Relaxed structures from a DFT study of the Y vacancy on Al/Y-terminated D019 Al3Y(0001)

They can include metastable forms and reference structures, such as a clean host or a free molecule. Learned potentials proposed many of the starting structures, and made any amorphous part.

A slab (Al45Y14), relaxed in r2SCAN with the first 24 atoms held:
59
Lattice="0 -10.9106 0 9.4488 5.4553 0 0 0 24" pbc="T T F"
Y 0 -7.274 6.5
Al 3.15 -7.036 6.5
Al 1.781 -4.665 6.5
Al 4.518 -4.665 6.5
Al 8.08 -4.665 6.5
Y 3.15 -1.818 6.5
Al 0 -1.58 6.5
Al 6.299 -1.581 6.5
Al 1.369 0.79 6.5
Al 4.93 0.79 6.5
Al 7.668 0.79 6.5
Y 6.299 3.637 6.5
Al 0 -9.33 8.784
Al 1.781 -6.245 8.784
Al 4.518 -6.246 8.784
Al 3.15 -3.875 8.784
Y 0 -3.637 8.784
Y 6.299 -3.637 8.784
Al 1.369 -0.79 8.784
Al 4.931 -0.79 8.784
Al 7.668 -0.79 8.784
Al 6.299 1.581 8.784
Y 3.15 1.818 8.784
Al 8.08 4.665 8.784
Y 6.3 -7.269 10.853
Al 1.845 -4.702 11.049
Al 6.299 -1.471 11.04
Al 1.304 0.753 11.049
Al 3.215 -7.111 11.072
Al 4.591 -4.693 11.06
Al 8.008 -4.693 11.06
Y 3.153 -1.812 11.139
Y 9.445 -1.812 11.14
Al 4.9 0.878 11.094
Al 7.699 0.877 11.095
Al 9.384 3.8 11.073
Al 4.826 -6.417 13.319
Al 7.773 -6.418 13.319
Al 1.979 -6.33 13.334
Al 3.322 -3.969 13.331
Al 9.276 -3.97 13.332
Y 6.3 -3.434 13.267
Al 1.171 -0.876 13.335
Al 6.299 1.939 13.32
Y 0.209 -3.768 13.384
Al 4.98 -0.599 13.413
Al 7.619 -0.599 13.414
Y 2.941 1.688 13.384
Y 0.075 -7.29 15.422
Y 3.076 -1.834 15.423
Al 4.853 -4.816 15.547
Al 7.746 -4.816 15.548
Al 3.491 -7.236 15.62
Al 4.957 1.258 15.624
Al 7.642 1.259 15.624
Al 9.109 3.674 15.621
Al 6.3 -7.201 15.699
Al 2.081 -4.848 15.656
Al 1.069 0.607 15.657

A slab (Al45Y14), relaxed in r2SCAN with the first 24 atoms held:
59
Lattice="0 -10.9106 0 9.4488 5.4553 0 0 0 24" pbc="T T F"
Y 0 -7.274 6.5
Al 3.15 -7.036 6.5
Al 1.781 -4.665 6.5
Al 4.518 -4.665 6.5
Al 8.08 -4.665 6.5
Y 3.15 -1.818 6.5
Al 0 -1.58 6.5
Al 6.299 -1.581 6.5
Al 1.369 0.79 6.5
Al 4.93 0.79 6.5
Al 7.668 0.79 6.5
Y 6.299 3.637 6.5
Al 0 -9.33 8.784
Al 1.781 -6.245 8.784
Al 4.518 -6.246 8.784
Al 3.15 -3.875 8.784
Y 0 -3.637 8.784
Y 6.299 -3.637 8.784
Al 1.369 -0.79 8.784
Al 4.931 -0.79 8.784
Al 7.668 -0.79 8.784
Al 6.299 1.581 8.784
Y 3.15 1.818 8.784
Al 8.08 4.665 8.784
Y 0 -7.274 11.047
Al 1.795 -4.673 11.043
Y 3.149 -1.819 11.047
Al 6.299 -1.566 11.044
Al 1.355 0.782 11.044
Y 6.299 3.637 11.029
Al 3.176 -7.055 11.054
Al 4.549 -4.677 11.054
Al 8.05 -4.677 11.054
Al 4.926 0.822 11.053
Al 7.672 0.822 11.053
Al 9.423 3.856 11.054
Al 1.819 -6.276 13.282
Al 3.195 -3.893 13.282
Al 9.404 -3.893 13.282
Y 0.039 -3.659 13.291
Y 6.299 -3.591 13.295
Al 1.33 -0.821 13.282
Al 4.923 -0.741 13.281
Al 7.675 -0.741 13.281
Y 3.11 1.796 13.292
Al 4.695 -6.348 13.441
Al 6.299 1.786 13.442
Al 7.903 4.562 13.441
Y -0.001 -7.274 15.453
Al 3.109 -7.079 15.534
Al 4.534 -4.612 15.535
Al 8.065 -4.612 15.534
Y 3.15 -1.819 15.454
Al 0.041 -1.624 15.534
Al 4.872 0.778 15.534
Al 7.727 0.778 15.534
Al 1.783 -4.667 15.599
Al 6.299 -1.571 15.597
Al 1.366 0.787 15.598

A slab (Al45Y14), relaxed in r2SCAN with the first 24 atoms held:
59
Lattice="0 -10.9106 0 9.4488 5.4553 0 0 0 24" pbc="T T F"
Y 0 -7.274 6.5
Al 3.15 -7.036 6.5
Al 1.781 -4.665 6.5
Al 4.518 -4.665 6.5
Al 8.08 -4.665 6.5
Y 3.15 -1.818 6.5
Al 0 -1.58 6.5
Al 6.299 -1.581 6.5
Al 1.369 0.79 6.5
Al 4.93 0.79 6.5
Al 7.668 0.79 6.5
Y 6.299 3.637 6.5
Al 0 -9.33 8.784
Al 1.781 -6.245 8.784
Al 4.518 -6.246 8.784
Al 3.15 -3.875 8.784
Y 0 -3.637 8.784
Y 6.299 -3.637 8.784
Al 1.369 -0.79 8.784
Al 4.931 -0.79 8.784
Al 7.668 -0.79 8.784
Al 6.299 1.581 8.784
Y 3.15 1.818 8.784
Al 8.08 4.665 8.784
Y 6.301 3.637 10.877
Al 1.856 -4.709 11.041
Al 6.29 -1.502 11.04
Al 1.336 -10.133 11.079
Y 0.002 -7.275 11.115
Al 3.211 -7.122 11.086
Al 4.598 -4.696 11.067
Al 8.016 -4.687 11.063
Y 3.143 -1.829 11.091
Al 4.889 0.891 11.093
Al 7.672 0.88 11.06
Al 9.398 3.844 11.058
Al 4.785 -6.403 13.334
Al 1.917 -6.299 13.328
Al 9.302 -3.97 13.349
Al 3.285 -3.94 13.321
Y 0.171 -3.718 13.281
Y 6.295 -3.431 13.316
Al 1.238 -0.865 13.33
Al 4.902 -0.638 13.294
Al 7.661 -0.625 13.306
Al 7.793 4.478 13.338
Al 6.296 1.867 13.388
Y 2.984 -9.171 13.458
Y 0.003 -7.252 15.431
Y 3.121 -1.841 15.451
Al 6.229 -1.079 15.524
Al 6.225 -7.278 15.639
Al 3.329 -7.047 15.599
Al 7.71 -4.867 15.58
Al 1.947 -4.715 15.628
Al 4.78 -4.739 15.578
Al 1.059 0.6 15.639
Al 7.699 1.265 15.616
Al 9.139 3.648 15.584
